Relaxed crystal structures

PbS2O6F2 (P-3), relaxed in optB86b-vdW:
{"group": "P-3", "cell": {"a": 6.182, "c": 4.987}, "sites": [["Pb", "1a", 0, 0, 0], ["S", "2d", "1/3", "2/3", 0.327], ["O", "6g", 0.1739, 0.4036, 0.2615], ["F", "2d", "1/3", "2/3", 0.6482]]}

PbF4 (I4/mmm), relaxed in optB86b-vdW:
{"group": "I4/mmm", "cell": {"a": 4.339, "c": 7.961}, "sites": [["Pb", "2a", 0, 0, 0], ["F", "4c", 0, 0.5, 0], ["F", "4e", 0, 0, 0.2505]]}

PbZnF6 (R-3), relaxed in optB86b-vdW:
{"group": "R-3", "cell": {"a": 5.143, "c": 14.459}, "sites": [["Pb", "3a", 0, 0, 0], ["Zn", "3b", 0, 0, 0.5], ["F", "18f", 0.3249, 0.3416, 0.0847]]}

PbPtF6 (R-3), relaxed in optB86b-vdW:
{"group": "R-3", "cell": {"a": 7.213, "c": 7.065}, "sites": [["Pt", "3a", 0, 0, 0], ["Pb", "3b", 0, 0, 0.5], ["F", "18f", 0.1718, 0.2331, 0.1766]]}

PbF4 (I41/amd), relaxed in optB86b-vdW:
{"group": "I4_1/amd", "origin": 2, "cell": {"a": 6.704, "c": 6.011}, "sites": [["Pb", "4a", 0, 0.75, 0.125], ["F", "16h", 0, 0.0591, 0.1978]]}

PbSbF9 (R-3), relaxed in optB86b-vdW:
{"group": "R-3", "cell": {"a": 5.146, "c": 40.33}, "sites": [["Pb", "6c", 0, 0, 0.2927], ["Sb", "6c", 0, 0, 0.1124], ["F", "18f", 0.6461, 0.9493, 0.0263], ["F", "18f", 0.3216, 0.0383, 0.0818], ["F", "18f", 0.3013, 0.3261, 0.1358]]}

PbSbF9 (C2/c), relaxed in optB86b-vdW:
{"group": "C2/c", "cell": {"a": 4.878, "b": 24.444, "c": 6.657, "beta": 126.72}, "sites": [["Pb", "4e", 0, 0.0369, 0.25], ["Sb", "4e", 0, 0.6684, 0.25], ["F", "4b", 0, 0.5, 0], ["F", "8f", -0.0437, 0.0489, 0.9257], ["F", "8f", 0.3847, 0.1048, 0.3921], ["F", "8f", 0.9609, 0.159, 0.5265], ["F", "8f", 0.588, 0.2178, 0.0796]]}

PbTaF9 (C2/c), relaxed in optB86b-vdW:
{"group": "C2/c", "cell": {"a": 4.881, "b": 24.453, "c": 6.661, "beta": 126.14}, "sites": [["Pb", "4e", 0, 0.0347, 0.25], ["Ta", "4e", 0, 0.668, 0.25], ["F", "4b", 0, 0.5, 0], ["F", "8f", -0.0452, 0.0484, 0.9238], ["F", "8f", 0.3677, 0.1036, 0.3817], ["F", "8f", 0.9529, 0.158, 0.5275], ["F", "8f", 0.5912, 0.2176, 0.0866]]}

AsF5 (P63/mmc), relaxed in optB86b-vdW:
{"group": "P6_3/mmc", "cell": {"a": 5.727, "c": 6.277}, "sites": [["As", "2c", "1/3", "2/3", 0.25], ["F", "4f", "1/3", "2/3", 0.5268], ["F", "6h", 0.1623, 0.3246, 0.25]]}

Pb(AsF6)F3 (C2/c), relaxed in optB86b-vdW:
{"group": "C2/c", "cell": {"a": 4.819, "b": 23.222, "c": 6.632, "beta": 123.7}, "sites": [["Pb", "4e", 0, 0.0334, 0.25], ["As", "4e", 0, 0.6694, 0.25], ["F", "4b", 0, 0.5, 0], ["F", "8f", -0.0581, 0.0504, 0.9176], ["F", "8f", 0.3624, 0.107, 0.3709], ["F", "8f", 0.8844, 0.1607, 0.5135], ["F", "8f", 0.6331, 0.2171, 0.1256]]}

Pb(AsF6)F3 (C2/c), relaxed in r2SCAN:
{"group": "C2/c", "cell": {"a": 4.798, "b": 23.049, "c": 6.622, "beta": 123.19}, "sites": [["Pb", "4e", 0, 0.0315, 0.25], ["As", "4e", 0, 0.668, 0.25], ["F", "4b", 0, 0.5, 0], ["F", "8f", -0.0594, 0.0496, 0.919], ["F", "8f", 0.3488, 0.1057, 0.359], ["F", "8f", 0.8694, 0.1593, 0.5162], ["F", "8f", 0.6465, 0.2156, 0.1361]]}

Pb(AsF6)F3 (P-1), relaxed in optB86b-vdW:
{"group": "P-1", "cell": {"a": 6.296, "b": 4.886, "c": 10.977, "alpha": 86.53, "beta": 81.22, "gamma": 65.44}, "sites": [["Pb", "2i", 0.1891, 0.1386, 0.0612], ["As", "2i", 0.2904, 0.5351, 0.337], ["F", "2i", 0.9619, 0.5883, 0.1098], ["F", "2i", 0.5339, 0.7621, 0.0574], ["F", "2i", 0.8197, 0.166, 0.0708], ["F", "2i", 0.3651, 0.3149, 0.1896], ["F", "2i", 0.1465, 0.9031, 0.2322], ["F", "2i", 0.5502, 0.5718, 0.2905], ["F", "2i", 1.0152, 0.5349, 0.3485], ["F", "2i", 0.2105, 0.7774, 0.4577], ["F", "2i", 0.4129, 0.2074, 0.4142]]}

Pb(AsF6)F3 (C2/c), relaxed in optB86b-vdW:
{"group": "C2/c", "cell": {"a": 11.487, "b": 4.852, "c": 22.465, "beta": 97.14}, "sites": [["Pb", "8f", 0.904, 0.2452, 0.0301], ["As", "8f", 0.8503, 0.7341, 0.165], ["F", "8f", 0.5154, 0.0821, 0.0535], ["F", "8f", 0.7331, 0.0344, 0.0276], ["F", "8f", 0.5888, 0.5797, 0.0349], ["F", "8f", 0.8137, 0.5215, 0.0947], ["F", "8f", 0.9237, 0.0018, 0.112], ["F", "8f", 0.7213, 0.9024, 0.1416], ["F", "8f", 0.9862, 0.5811, 0.1712], ["F", "8f", 0.8908, 0.9638, 0.221], ["F", "8f", 0.788, 0.4905, 0.2054]]}
